Relaxed crystal structures

V3O5 (P2/c), relaxed in r2SCAN+U:
{"group": "P2/c", "cell": {"a": 10.035, "b": 5.083, "c": 6.96, "beta": 111.8}, "sites": [["V", "2a", 0, 0, 0], ["V", "2b", 0.5, 0.5, 0], ["V", "4g", 0.1338, 0.5032, 0.2254], ["V", "4g", 0.6301, 0.005, 0.2219], ["O", "2e", 0, 0.7951, 0.25], ["O", "2f", 0.5, 0.3147, 0.25], ["O", "4g", 0.0819, 0.3491, 0.4449], ["O", "4g", 0.5781, 0.8413, 0.4423], ["O", "4g", 0.1858, 0.8404, 0.6635], ["O", "4g", 0.6992, 0.35, 0.6647]]}

VO2 (Pmma), relaxed in HSE06:
{"group": "Pmma", "cell": {"a": 6.22, "b": 2.969, "c": 6.321}, "sites": [["V", "2e", 0.25, 0, 0.2232], ["V", "2f", 0.25, 0.5, 0.7273], ["O", "2e", 0.25, 0, 0.5438], ["O", "2e", 0.25, 0, 0.9469], ["O", "4j", 0.0483, 0.5, 0.2472]]}

VO2 (P21/c), relaxed in r2SCAN+U:
{"group": "P2_1/c", "cell": {"a": 5.255, "b": 5.283, "c": 5.406, "beta": 118.01}, "sites": [["V", "4e", 0.747, 0.8944, 0.7659], ["O", "4e", 0.9495, 0.6398, 0.6533], ["O", "4e", 0.4642, 0.1053, 0.683]]}

VO2 (C2/c), relaxed in r2SCAN+U:
{"group": "C2/c", "cell": {"a": 4.889, "b": 4.919, "c": 5.231, "beta": 106.42}, "sites": [["V", "4e", 0, 0.1639, 0.25], ["O", "8f", 0.24, 0.0389, 0.6075]]}
